Relaxed structures: Pca21 Bi2MoO6(100) on P21/c La2Si2O7(011)

1 cell of Bi2MoO6(100) on 1 of La2Si2O7(011), with [001] along [100]; the film is strained by −0.8% and −2.5% in the plane and +1.6% along its normal. The learned potential PET-MAD placed the film on the substrate, for up to three pairs of terminations. DFT then relaxed up to 6 Å on each side of the interface, with the rest of the substrate held and the rest of the film rigid, and the same atoms of each slab alone.

The strained slab of Pca21 Bi2MoO6(100) alone (28 Bi, 14 Mo and 84 O atoms), relaxed in r2SCAN+rVV10:
126
Lattice="5.4243 0 0 -0.0936 15.7818 0 0 0 34.56" pbc="T T F"
O 0.892 9.905 6.711
O 3.022 11.703 6.783
Mo 1.558 11.272 7.608
Bi 4.343 8.713 7.651
O 0.655 12.823 7.765
Bi 4.01 14.067 7.826
O 0.153 7.494 8.774
O 4.922 10.503 8.835
O 2.641 15.301 8.943
O 2.997 7.733 8.985
O 5.285 15.257 8.99
O 2.195 10.725 9.209
O 3.102 3.241 9.344
O 0.837 4.831 9.472
O 3.655 12.883 9.593
Bi 4.307 6.143 10.048
Bi 1.331 14.159 10.209
Bi 4.136 0.761 10.33
Mo 1.655 3.468 10.272
Mo 4.092 11.194 10.311
O 0.995 1.795 10.412
Bi 1.536 8.538 10.382
O 3.66 9.576 10.936
O 0.018 11.663 11.321
O 5.063 3.83 11.539
O -0.042 7.179 11.604
O 2.704 7.178 11.706
O 2.586 15.265 11.671
O 5.309 15.273 11.71
O 2.312 3.926 11.891
O 2.756 11.742 11.975
O 3.651 1.748 12.717
O 1.038 9.645 12.685
Bi 1.513 0.77 13.005
Mo 4.215 3.482 13.021
Bi 4.165 8.484 13.001
Mo 1.45 11.351 13.148
Bi 1.523 6.038 13.202
Bi 4.135 14.069 13.195
O 0.918 13.1 13.416
O 3.755 5.193 13.483
O 0.143 3.17 14.136
O 4.962 11.045 14.27
O -0.012 7.445 14.447
O 2.602 15.338 14.448
O 2.693 7.45 14.528
O 5.314 15.341 14.525
O 2.25 11.052 14.709
O 2.854 3.17 14.835
O 1.041 5.191 15.484
O 3.631 13.095 15.558
Bi 4.193 6.166 15.764
Mo 4.158 11.351 15.829
Bi 1.4 14.064 15.786
Mo 1.49 3.466 15.924
Bi 4.201 0.752 15.968
Bi 1.483 8.644 15.992
O 0.976 1.716 16.201
O 3.719 9.623 16.275
O 0.098 11.647 16.919
O 5.003 3.768 17.048
O -0.027 7.362 17.228
O 2.596 15.257 17.238
O 2.697 7.358 17.31
O 5.311 15.252 17.297
O 2.291 3.766 17.485
O 2.809 11.65 17.62
O 3.684 1.718 18.337
O 1.009 9.627 18.268
Bi 1.489 0.755 18.566
Mo 4.202 3.466 18.609
Bi 4.195 8.644 18.553
Mo 1.446 11.356 18.713
Bi 1.483 6.168 18.769
Bi 4.112 14.064 18.753
O 3.755 5.193 19.046
O 0.918 13.1 18.979
O 0.143 3.17 19.699
O 4.962 11.045 19.833
O -0.012 7.445 20.01
O 2.602 15.338 20.011
O 2.693 7.45 20.091
O 5.314 15.341 20.088
O 2.25 11.052 20.272
O 2.854 3.17 20.398
O 1.041 5.191 21.047
O 3.631 13.095 21.122
Bi 4.193 6.166 21.327
Bi 1.4 14.064 21.349
Mo 4.158 11.351 21.392
Bi 4.22 0.782 21.531
Mo 1.503 3.499 21.51
Bi 1.442 8.526 21.559
O 0.927 1.763 21.846
O 3.74 9.647 21.863
O 5.014 3.962 22.639
O 0.035 11.747 22.568
O -0.022 7.247 22.817
O 2.59 15.273 22.823
O 2.655 7.222 22.944
O 5.297 15.261 22.858
O 2.341 3.852 23.002
O 2.719 11.671 23.199
O 0.941 9.595 23.6
O 3.699 1.805 24.071
Bi 1.428 0.789 24.194
Mo 4.355 3.486 24.237
Bi 4.247 8.566 24.185
Mo 1.378 11.216 24.222
Bi 4.039 14.169 24.327
Bi 1.612 6.146 24.51
O 0.957 12.905 24.946
O 3.54 4.846 25.057
O 0.373 3.256 25.177
O 4.923 10.755 25.338
O 0.287 7.74 25.545
O 2.573 15.278 25.54
O -0.076 15.327 25.588
O 2.214 10.498 25.692
O 2.863 7.502 25.793
Bi 1.287 14.096 26.704
O 3.385 12.843 26.782
Bi 1.615 8.75 26.887
Mo 4.283 11.292 26.944
O 3.601 9.928 27.836
O 0.315 11.702 27.786

The interface (28 Bi, 24 La, 14 Mo, 168 O and 24 Si atoms), relaxed in r2SCAN+rVV10:
258
Lattice="5.4243 0 0 -0.0936 15.7818 0 0 0 56" pbc="T T F"
La 4.159 8.813 6.995
La 4.361 2.788 7.2
O 2.598 10.458 7.212
O 1.254 2.454 7.428
O -0.059 10.707 7.571
O 0.51 7.665 7.654
O 4.003 0.796 7.813
La 3.93 12.674 8.204
Si 1.398 10.665 8.305
O 2.923 4.249 8.399
O 0.158 4.462 8.47
O 3.037 7.548 8.519
Si 1.486 3.535 8.603
Si 1.482 7.847 8.944
O 5.3 14.545 8.879
O 1.75 12.05 9.036
Si 4.056 15.571 9.061
O 2.789 14.564 9.194
O 1.398 9.43 9.374
La 4.201 5.778 9.845
O 1.453 2.929 10.146
O 0.997 6.945 10.178
O 4.534 12.316 10.291
O 4.272 0.711 10.409
La 1.281 13.653 10.785
O 3.96 10.018 11.365
Si 1.524 3.777 11.533
O 2.748 4.847 11.531
O 3.736 7.356 11.618
Si 4.138 11.605 11.678
O 0.158 4.639 11.812
Si 4.211 0.273 11.959
O 2.79 12.223 12.344
O -0.082 15.005 12.309
Si 3.972 8.756 12.355
O 2.753 15.262 12.386
La 1.401 6.818 12.51
O -0.044 11.924 12.674
O 1.871 2.879 12.824
O 4.497 1.539 12.915
O 5.337 8.669 13.25
O 2.748 8.839 13.458
La 4.075 3.812 13.649
La 1.358 0.878 13.808
La 4.066 13.662 14.082
La 1.349 10.728 14.241
O 2.677 5.701 14.432
O 0.087 5.87 14.64
O 0.927 13.001 14.975
O 3.553 11.661 15.067
O 0.044 2.616 15.216
La 4.023 7.722 15.38
O 2.634 2.317 15.546
Si 1.452 5.784 15.536
O 2.578 15.059 15.504
O -0.011 15.317 15.581
Si 1.214 14.267 15.93
O 5.299 9.881 16.038
Si 1.278 2.92 16.228
O 1.738 7.153 16.335
Si 3.943 10.743 16.331
O 2.71 9.691 16.441
O 1.448 4.509 16.537
La 4.108 0.986 17.021
O 1.217 13.835 17.492
O 0.888 2.108 17.564
O 4.537 7.585 17.607
O 4.113 11.64 17.678
La 1.317 8.707 18.149
O 3.976 5.184 18.633
O 2.715 0.002 18.729
O 3.686 2.54 18.835
Si 1.388 14.732 18.839
Si 4.147 6.773 18.942
O 0.031 15.594 19.133
Si 4.117 11.208 19.24
Si 3.973 3.909 19.635
O 2.79 7.377 19.624
O 5.342 10.158 19.589
O 2.753 10.415 19.666
La 1.401 1.971 19.79
O 5.38 7.077 19.954
O 1.778 13.814 20.104
O 4.404 12.474 20.195
O 5.337 3.823 20.53
O 2.748 3.993 20.738
La 3.982 14.747 20.929
La 1.264 11.813 21.088
La 4.066 8.816 21.362
La 1.349 5.881 21.521
O 2.677 0.854 21.713
O 0.087 1.024 21.92
O 3.553 6.814 22.347
O 0.927 8.154 22.255
O -0.049 13.551 22.496
La 4.023 2.875 22.66
Si 1.448 0.942 22.792
O 2.578 10.213 22.785
O -0.009 10.466 22.884
O 2.512 13.264 22.897
Si 1.216 9.415 23.221
O 5.297 5.069 23.369
O 1.728 2.356 23.501
Si 1.152 13.886 23.544
Si 3.936 5.94 23.636
O 2.747 4.836 23.689
O 1.347 15.489 23.828
La 4.024 11.896 24.387
O 1.176 8.912 24.777
O 4.564 2.363 24.9
O 0.711 13.196 24.925
O 4.036 6.852 25.005
La 1.22 3.858 25.264
O 2.474 10.952 25.871
Si 1.239 9.924 26.067
O -0.048 10.902 26.197
Si 4.016 1.928 26.341
O 3.534 0.32 26.479
Si 3.991 6.101 26.47
O 3.475 13.436 26.512
O 5.308 5.228 26.586
O 2.562 5.407 26.578
O 2.613 2.625 26.735
La 1.28 12.679 27.092
Si 3.961 14.749 27.282
O 1.382 9.093 27.437
O 0.135 14.831 27.407
O 5.15 2.173 27.457
La 1.283 6.932 27.683
O 4.074 7.121 27.793
La 1.523 0.97 27.97
O 3.065 14.878 28.725
O 0.681 4.945 29.338
O 3.036 11.821 29.477
O 0.26 12.682 29.597
O 2.167 7.488 29.885
O 0.55 15.674 29.919
Bi 4.166 6.913 30.071
O 1.724 2.482 30.335
O 3.314 4.986 30.283
Mo 4.437 11.782 30.499
Mo 1.677 4.245 30.567
Bi 1.953 14.29 30.617
O 4.779 10.035 30.812
Bi 4.897 1.176 31.117
Bi 1.91 9.212 31.112
O 0.75 4.606 32.036
O 3.795 12.584 31.983
O 0.971 12.109 32.092
O 3.37 15.621 32.076
O 3.384 7.912 32.204
O 0.721 7.943 32.334
O 0.651 15.711 32.419
O 3.318 3.953 32.64
O 5.328 2.27 33.136
O 2.58 10.26 33.205
Bi 4.66 9.098 33.542
Bi 1.96 1.24 33.622
Mo 1.863 11.897 33.578
Mo 4.694 3.985 33.687
Bi 1.937 6.685 33.698
Bi 4.571 14.496 33.698
O 5.046 5.747 34
O 2.329 13.607 34.004
O 0.588 11.509 34.726
O 1.179 3.662 34.833
O 3.53 0.069 35.011
O 3.485 7.949 34.985
O 0.835 0.128 35.08
O 0.778 7.96 35.073
O 3.906 3.651 35.256
O 3.294 11.548 35.391
O 5.094 13.571 36.038
O 2.512 5.699 36.108
Bi 4.708 6.661 36.337
Bi 1.908 14.554 36.324
Mo 1.995 3.95 36.38
Bi 4.714 1.249 36.54
Bi 1.991 9.135 36.524
Mo 4.657 11.842 36.484
O 2.442 2.224 36.817
O 5.185 10.098 36.75
O 0.629 4.247 37.47
O 1.141 12.153 37.604
O 3.501 7.86 37.782
O 0.691 15.753 37.781
O 0.789 7.858 37.859
O 3.41 15.748 37.862
O 3.853 12.146 38.043
O 3.342 4.247 38.169
O 5.156 2.225 38.818
O 2.472 10.103 38.893
Bi 2.004 1.25 39.098
Bi 4.703 9.134 39.12
Mo 1.945 11.847 39.163
Mo 4.707 3.951 39.258
Bi 1.996 6.665 39.302
Bi 4.62 14.555 39.326
O 5.221 5.7 39.535
O 2.384 13.576 39.609
O 0.581 11.551 40.253
O 1.194 3.649 40.383
O 0.8 0.055 40.562
O 3.5 0.059 40.644
O 0.792 7.946 40.631
O 3.507 7.942 40.572
O 3.906 3.651 40.82
O 3.294 11.548 40.955
O 5.094 13.571 41.602
O 2.512 5.699 41.671
Mo 1.995 3.95 41.943
Bi 4.708 6.661 41.9
Bi 1.908 14.554 41.887
Mo 4.657 11.842 42.047
Bi 4.714 1.249 42.103
Bi 1.991 9.135 42.087
O 5.185 10.098 42.314
O 2.442 2.224 42.38
O 0.629 4.247 43.033
O 1.141 12.153 43.167
O 3.501 7.86 43.345
O 0.691 15.753 43.344
O 0.778 7.857 43.443
O 3.423 15.728 43.444
O 3.861 12.141 43.6
O 3.369 4.283 43.713
O 5.113 2.183 44.317
O 2.387 10.056 44.321
Bi 1.954 1.285 44.661
Bi 4.608 9.224 44.681
Mo 1.95 11.815 44.719
Mo 4.683 3.892 44.833
Bi 2.019 6.762 44.867
Bi 4.656 14.615 44.913
O 5.272 5.609 45.228
O 2.485 13.52 45.28
O 0.558 11.636 45.74
O 1.123 3.402 46.022
O 3.51 7.948 46.139
O 0.818 0.068 46.205
O 3.499 0.161 46.218
O 0.783 8.041 46.246
O 3.786 3.505 46.303
O 3.334 11.116 46.373
Bi 4.743 6.638 47.355
O 4.65 13.551 47.365
Bi 2.034 14.561 47.382
O 2.275 5.703 47.453
Mo 1.724 4 47.603
Mo 4.343 11.816 47.68
Bi 4.255 1.392 47.918
Bi 1.563 9.066 48.028
O 0.335 10.802 48.203
O 2.705 2.813 48.538
O 0.274 4.123 48.523
O 2.964 0.086 48.822
O 0.004 8.012 48.835
O 3.269 11.811 49.006

The strained slab of Pca21 Bi2MoO6(100) alone (28 Bi, 14 Mo and 84 O atoms), relaxed in r2SCAN+rVV10:
126
Lattice="5.4243 0 0 -0.0936 15.7818 0 0 0 33.6" pbc="T T F"
O 0.598 4.03 6.969
O 2.615 7.742 7.207
O 0.098 15.698 7.205
O 2.871 11.652 7.494
O 5.304 12.971 7.482
O 3.076 4.974 7.875
Bi 4.226 6.761 7.987
Bi 1.404 14.418 8.1
Mo 1.619 3.979 8.328
Mo 4.325 11.777 8.403
Bi 4.777 1.232 8.627
O 1.864 2.23 8.639
O 4.871 10.069 8.556
Bi 1.944 9.141 8.661
O 0.571 4.657 9.616
O 0.977 12.265 9.715
O 3.421 7.75 9.777
O 0.628 15.623 9.802
O 3.368 15.716 9.808
O 0.716 7.827 9.872
O 3.732 12.382 9.987
O 3.219 4.098 10.302
O 5.197 2.261 10.737
O 2.466 10.172 10.798
Bi 1.976 1.178 11.111
Bi 4.656 9.031 11.155
Mo 1.867 11.89 11.185
Mo 4.637 3.962 11.291
Bi 1.835 6.569 11.339
Bi 4.511 14.513 11.354
O 5.058 5.727 11.676
O 2.289 13.597 11.707
O 0.548 11.495 12.299
O 1.139 3.649 12.425
O 0.754 0.062 12.585
O 3.432 7.927 12.585
O 3.441 0.076 12.654
O 0.722 7.946 12.654
O 3.85 3.63 12.854
O 3.238 11.527 12.989
O 5.038 13.551 13.636
O 2.456 5.678 13.705
Bi 4.652 6.641 13.935
Bi 1.852 14.534 13.922
Mo 1.939 3.93 13.977
Bi 4.658 1.228 14.138
Bi 1.935 9.114 14.121
Mo 4.601 11.822 14.082
O 5.128 10.077 14.348
O 2.386 2.204 14.415
O 0.573 4.226 15.067
O 1.085 12.133 15.202
O 3.445 7.84 15.38
O 0.635 15.733 15.379
O 0.732 7.837 15.457
O 3.354 15.727 15.46
O 3.797 12.126 15.641
O 3.286 4.226 15.767
O 5.1 2.205 16.416
O 2.416 10.083 16.49
Bi 1.947 1.23 16.696
Bi 4.647 9.114 16.718
Mo 1.889 11.826 16.761
Mo 4.651 3.93 16.856
Bi 1.94 6.644 16.9
Bi 4.564 14.534 16.924
O 5.164 5.68 17.133
O 2.327 13.555 17.207
O 0.525 11.531 17.851
O 1.137 3.628 17.98
O 0.743 0.034 18.16
O 3.443 0.038 18.241
O 0.736 7.926 18.229
O 3.451 7.921 18.17
O 3.85 3.63 18.417
O 3.238 11.527 18.552
O 5.038 13.551 19.199
O 2.456 5.678 19.269
Mo 1.939 3.93 19.541
Bi 4.652 6.641 19.498
Bi 1.852 14.534 19.485
Mo 4.601 11.822 19.645
Bi 4.658 1.228 19.701
Bi 1.935 9.114 19.685
O 5.128 10.077 19.911
O 2.386 2.204 19.978
O 0.573 4.226 20.631
O 1.085 12.133 20.765
O 3.445 7.84 20.943
O 0.635 15.733 20.942
O 0.721 7.836 21.041
O 3.367 15.708 21.042
O 3.805 12.12 21.197
O 3.313 4.262 21.311
O 5.057 2.163 21.915
O 2.331 10.035 21.919
Bi 1.898 1.264 22.258
Bi 4.552 9.203 22.279
Mo 1.893 11.794 22.317
Mo 4.627 3.871 22.431
Bi 1.962 6.741 22.465
Bi 4.6 14.594 22.51
O 5.216 5.588 22.826
O 2.429 13.5 22.878
O 0.502 11.616 23.338
O 1.067 3.382 23.62
O 3.453 7.928 23.737
O 0.762 0.048 23.803
O 3.443 0.141 23.815
O 0.726 8.021 23.844
O 3.729 3.485 23.901
O 3.277 11.095 23.971
Bi 4.687 6.617 24.953
O 4.594 13.53 24.963
Bi 1.977 14.54 24.98
O 2.219 5.683 25.051
Mo 1.668 3.979 25.201
Mo 4.286 11.795 25.278
Bi 4.199 1.372 25.516
Bi 1.507 9.046 25.626
O 0.278 10.782 25.801
O 2.648 2.793 26.135
O 0.217 4.102 26.121
O 2.908 0.066 26.42
O 5.372 7.991 26.433
O 3.213 11.791 26.604

The interface (28 Bi, 24 La, 14 Mo, 168 O and 24 Si atoms), relaxed in r2SCAN+rVV10:
258
Lattice="5.4243 0 0 -0.0936 15.7818 0 0 0 56" pbc="T T F"
La 4.159 8.813 6.899
La 4.361 2.788 7.105
O 2.598 10.458 7.116
O 1.254 2.454 7.332
O -0.059 10.707 7.475
O 0.51 7.665 7.558
O 4.003 0.796 7.718
La 3.93 12.674 8.108
Si 1.398 10.665 8.209
O 2.923 4.249 8.303
O 0.158 4.462 8.375
O 3.037 7.548 8.423
Si 1.486 3.535 8.508
Si 1.482 7.847 8.849
O 5.3 14.545 8.783
O 1.75 12.05 8.941
Si 4.056 15.571 8.965
O 2.789 14.564 9.099
O 1.398 9.43 9.279
La 4.201 5.778 9.75
O 1.453 2.929 10.05
O 0.997 6.945 10.083
O 4.534 12.316 10.195
O 4.272 0.711 10.313
La 1.281 13.653 10.689
O 3.96 10.018 11.269
Si 1.524 3.777 11.437
O 2.748 4.847 11.435
O 3.736 7.356 11.522
Si 4.138 11.605 11.583
O 0.158 4.639 11.716
Si 4.211 0.273 11.864
O 2.79 12.223 12.248
O -0.082 15.005 12.214
Si 3.972 8.756 12.259
O 2.753 15.262 12.29
La 1.401 6.818 12.414
O -0.044 11.924 12.579
O 1.871 2.879 12.728
O 4.497 1.539 12.819
O 5.337 8.669 13.155
O 2.748 8.839 13.362
La 4.075 3.812 13.553
La 1.358 0.878 13.713
La 4.066 13.662 13.986
La 1.349 10.728 14.146
O 2.677 5.701 14.337
O 0.087 5.87 14.545
O 0.927 13.001 14.88
O 3.553 11.661 14.971
O 0.044 2.616 15.12
La 4.023 7.722 15.285
Si 1.452 5.784 15.44
O 2.578 15.059 15.409
O 2.634 2.317 15.451
O -0.011 15.317 15.485
Si 1.214 14.267 15.834
O 5.299 9.881 15.942
Si 1.278 2.92 16.133
O 1.738 7.153 16.24
Si 3.943 10.743 16.236
O 2.71 9.691 16.346
O 1.448 4.509 16.442
La 4.108 0.986 16.925
O 1.217 13.835 17.397
O 0.888 2.108 17.468
O 4.537 7.585 17.511
O 4.113 11.64 17.582
La 1.317 8.707 18.054
O 3.976 5.184 18.538
O 2.715 0.002 18.634
O 3.686 2.54 18.739
Si 1.388 14.732 18.743
Si 4.147 6.773 18.846
O 0.031 15.594 19.037
Si 4.117 11.208 19.145
Si 3.973 3.909 19.539
O 2.79 7.377 19.528
O 5.342 10.158 19.494
O 2.753 10.415 19.57
La 1.401 1.971 19.694
O 5.38 7.077 19.859
O 1.778 13.814 20.008
O 4.404 12.474 20.099
O 5.337 3.823 20.435
O 2.748 3.993 20.642
La 3.982 14.747 20.834
La 1.264 11.813 20.993
La 4.066 8.816 21.267
La 1.349 5.881 21.426
O 2.677 0.854 21.617
O 0.087 1.024 21.825
O 0.927 8.154 22.16
O 3.553 6.814 22.251
O -0.049 13.551 22.401
La 4.023 2.875 22.565
Si 1.449 0.955 22.702
O 2.578 10.213 22.689
O 0 10.463 22.789
O 2.519 13.256 22.797
Si 1.222 9.407 23.133
O 5.283 5.051 23.257
O 1.727 2.353 23.436
Si 1.162 13.893 23.431
Si 3.921 5.926 23.534
O 2.73 4.822 23.568
O 1.352 15.488 23.727
La 4.039 11.863 24.259
O 1.193 8.923 24.692
O 4.574 2.378 24.825
O 0.721 13.206 24.819
O 4.007 6.842 24.87
La 1.174 3.943 25.183
O 2.511 10.952 25.791
Si 1.286 9.901 26.004
O 0.006 10.911 26.114
Si 4.013 1.954 26.255
O 3.516 13.439 26.308
O 3.525 0.33 26.355
Si 3.853 6.183 26.383
O 5.091 5.152 26.515
O 2.382 5.538 26.462
O 2.606 2.637 26.667
La 1.306 12.688 26.923
Si 3.986 14.746 27.088
O 0.143 14.83 27.338
O 5.14 2.11 27.402
O 1.44 9.091 27.378
O 4.055 7.262 27.564
La 0.993 6.932 27.675
La 1.542 0.974 27.863
O 3.072 14.771 28.523
O 1.048 4.507 29.684
O 3.865 11.447 29.69
O 0.915 12.727 29.888
O 1.084 7.467 30.029
O 0.799 15.595 29.959
O 3.601 5.379 30.183
O 2.708 2.352 30.422
Bi 2.383 14.356 30.527
Mo 2.434 4.107 30.651
Mo 5.13 11.742 30.799
Bi 2.32 8.905 30.911
Bi 0.167 1.231 31.334
Bi 5.375 6.253 31.34
O 0.361 10.109 31.269
O 4.265 12.57 32.125
O 4.042 7.813 32.243
O 4.425 3.885 32.285
O 1.759 4.446 32.305
O 4.153 15.706 32.354
O 1.449 15.737 32.452
O 1.382 7.889 32.583
O 1.394 12.271 32.685
O 3.141 10.249 33.145
O 0.649 2.196 33.499
Bi 5.215 9.174 33.594
Bi 2.786 1.151 33.751
Mo 5.352 3.866 33.769
Mo 2.658 11.896 33.827
Bi 5.325 14.481 33.833
Bi 2.615 6.657 33.949
O 0.277 5.653 34.083
O 3.156 13.627 34.214
O 4.069 3.56 34.935
O 4.546 11.511 34.959
O 4.128 7.945 35.09
O 1.583 0.068 35.181
O 4.283 0.052 35.184
O 1.42 7.925 35.264
O 1.845 11.528 35.389
O 1.327 3.643 35.524
O 3.127 5.666 36.171
O 0.452 13.576 36.24
Bi 5.365 6.65 36.457
Mo -0.066 11.827 36.512
Bi 2.647 14.538 36.47
Mo 2.691 3.938 36.617
Bi 0.024 1.23 36.656
Bi 2.654 9.126 36.673
O 3.218 2.193 36.883
O 0.382 10.101 36.95
O 3.993 12.124 37.602
O 4.598 4.248 37.737
O 4.149 7.849 37.914
O 1.441 15.737 37.915
O 1.443 7.843 37.995
O 4.152 15.735 37.992
O 1.887 4.242 38.176
O 1.282 12.124 38.302
O 0.505 2.198 39.025
O 3.096 10.102 38.951
Bi 5.367 9.127 39.231
Bi 2.736 1.23 39.253
Mo -0.022 3.942 39.296
Mo 2.647 11.828 39.391
Bi -0.064 14.542 39.435
Bi 2.653 6.65 39.459
O 0.417 5.671 39.742
O 3.16 13.577 39.668
O 4.039 3.647 40.386
O 4.558 11.526 40.515
O 1.54 0.037 40.705
O 4.163 7.932 40.695
O 4.249 0.042 40.764
O 1.439 7.936 40.776
O 1.845 11.528 40.952
O 1.327 3.643 41.087
O 3.127 5.666 41.734
O 0.452 13.576 41.804
Bi 5.365 6.65 42.02
Bi 2.647 14.538 42.033
Mo -0.066 11.827 42.076
Bi 0.024 1.23 42.22
Mo 2.691 3.938 42.18
Bi 2.654 9.126 42.236
O 3.218 2.193 42.446
O 0.382 10.101 42.513
O 3.993 12.124 43.166
O 4.598 4.248 43.3
O 4.149 7.849 43.477
O 1.441 15.737 43.478
O 1.423 7.832 43.598
O 4.163 15.735 43.566
O 1.883 4.283 43.73
O 1.314 12.172 43.769
O 0.496 2.15 44.444
O 3.027 10.098 44.548
Bi 5.32 9.157 44.749
Bi 2.658 1.272 44.865
Mo 5.399 3.881 44.854
Mo 2.643 11.877 44.899
Bi -0.031 14.628 44.971
Bi 2.481 6.63 45.116
O 3.234 13.603 45.18
O 0.431 5.549 45.524
O 4.019 3.526 45.846
O 4.098 7.968 46.213
O 4.516 11.425 46.172
O 1.469 15.754 46.311
O 4.274 0.094 46.379
O 1.751 11.746 46.404
O 1.418 3.209 46.546
O 1.377 8 46.506
O 3.16 5.548 47.379
Bi 2.714 9.394 47.546
Bi 2.638 14.335 47.461
Mo 2.52 3.878 47.774
Bi 4.963 6.846 47.819
Mo 5.23 11.819 47.791
O 0.366 13.557 47.878
Bi 4.983 0.927 48.219
O 3.754 2.703 48.362
O 0.713 10.431 48.445
O 3.795 11.847 48.752
O 3.628 8.053 48.874
O 3.27 15.701 48.959
O 1.498 4.148 49.106

The strained slab of Pca21 Bi2MoO6(100) alone (28 Bi, 14 Mo and 84 O atoms), relaxed in r2SCAN+rVV10:
126
Lattice="5.4243 0 0 -0.0936 15.7818 0 0 0 33.6" pbc="T T F"
O 4.09 11.586 7.032
O 0.534 0.076 7.162
O 0.826 7.721 7.271
O 1.055 3.924 7.389
O 3.374 5.378 7.722
O 0.898 13.09 7.771
Bi 2.09 14.895 7.878
O 3.061 2.208 8.212
Mo 2.496 3.945 8.336
Bi 2.175 8.927 8.308
Mo 5.119 11.88 8.35
Bi 5.369 6.379 8.602
Bi 5.329 1.433 8.667
O 0.374 10.22 8.732
O 4.022 7.766 9.638
O 4.005 12.516 9.586
O 4.458 3.991 9.71
O 1.375 15.691 9.731
O 4.073 15.775 9.794
O 1.318 7.815 9.931
O 1.797 4.293 9.969
O 1.175 12.224 10.281
O 3.032 10.202 10.603
O 0.498 2.145 10.96
Bi 5.114 9.144 11.018
Bi 2.682 1.146 11.149
Mo 5.332 3.875 11.226
Mo 2.565 11.877 11.259
Bi 5.197 14.503 11.251
Bi 2.539 6.617 11.383
O 0.278 5.662 11.562
O 3.076 13.614 11.671
O 3.994 3.591 12.344
O 4.479 11.479 12.398
O 4.062 7.935 12.528
O 1.483 0.028 12.561
O 4.175 0.065 12.623
O 1.356 7.92 12.674
O 1.777 11.514 12.821
O 1.259 3.63 12.956
O 3.058 5.653 13.603
O 0.383 13.562 13.672
Bi 5.296 6.636 13.889
Mo 5.29 11.814 13.944
Bi 2.579 14.525 13.902
Mo 2.622 3.924 14.048
Bi 5.38 1.216 14.088
Bi 2.585 9.112 14.105
O 3.149 2.18 14.315
O 0.313 10.088 14.381
O 3.924 12.11 15.034
O 4.53 4.235 15.169
O 4.08 7.835 15.345
O 1.372 15.724 15.347
O 1.375 7.83 15.427
O 4.084 15.721 15.424
O 1.818 4.228 15.608
O 1.213 12.11 15.733
O 3.027 10.089 16.383
O 0.436 2.185 16.457
Bi 2.667 1.216 16.685
Mo 5.333 3.929 16.728
Bi 5.298 9.114 16.663
Mo 2.578 11.814 16.823
Bi 2.584 6.636 16.891
Bi 5.291 14.528 16.867
O 3.091 13.563 17.1
O 0.348 5.657 17.174
O 3.97 3.633 17.818
O 4.489 11.512 17.947
O 1.471 0.023 18.137
O 4.095 7.918 18.126
O 4.181 0.028 18.196
O 1.37 7.922 18.208
O 1.777 11.514 18.384
O 1.259 3.63 18.519
O 3.058 5.653 19.166
O 0.383 13.562 19.235
Bi 5.296 6.636 19.452
Mo 5.29 11.814 19.507
Bi 2.579 14.525 19.465
Mo 2.622 3.924 19.612
Bi 5.38 1.216 19.651
Bi 2.585 9.112 19.668
O 3.149 2.18 19.878
O 0.313 10.088 19.945
O 3.924 12.11 20.597
O 4.53 4.235 20.732
O 4.08 7.835 20.909
O 1.372 15.724 20.91
O 1.354 7.819 21.03
O 4.094 15.721 20.998
O 1.814 4.269 21.161
O 1.246 12.158 21.2
O 0.427 2.136 21.875
O 2.958 10.084 21.979
Bi 5.252 9.143 22.181
Bi 2.589 1.258 22.296
Mo 5.33 3.867 22.285
Mo 2.575 11.863 22.331
Bi 5.324 14.614 22.402
Bi 2.412 6.617 22.547
O 3.165 13.589 22.611
O 0.363 5.535 22.956
O 3.951 3.513 23.278
O 4.03 7.954 23.645
O 4.447 11.411 23.604
O 1.4 15.74 23.743
O 4.205 0.08 23.81
O 1.682 11.733 23.836
O 1.308 7.987 23.938
O 1.35 3.196 23.978
O 3.092 5.534 24.811
Bi 2.569 14.322 24.893
Bi 2.645 9.38 24.978
Mo 2.452 3.865 25.206
Mo 5.161 11.805 25.223
Bi 4.894 6.833 25.251
O 0.297 13.543 25.31
Bi 4.914 0.914 25.651
O 3.685 2.689 25.793
O 0.645 10.417 25.877
O 3.726 11.833 26.184
O 3.559 8.04 26.306
O 3.202 15.688 26.39
O 1.43 4.135 26.538
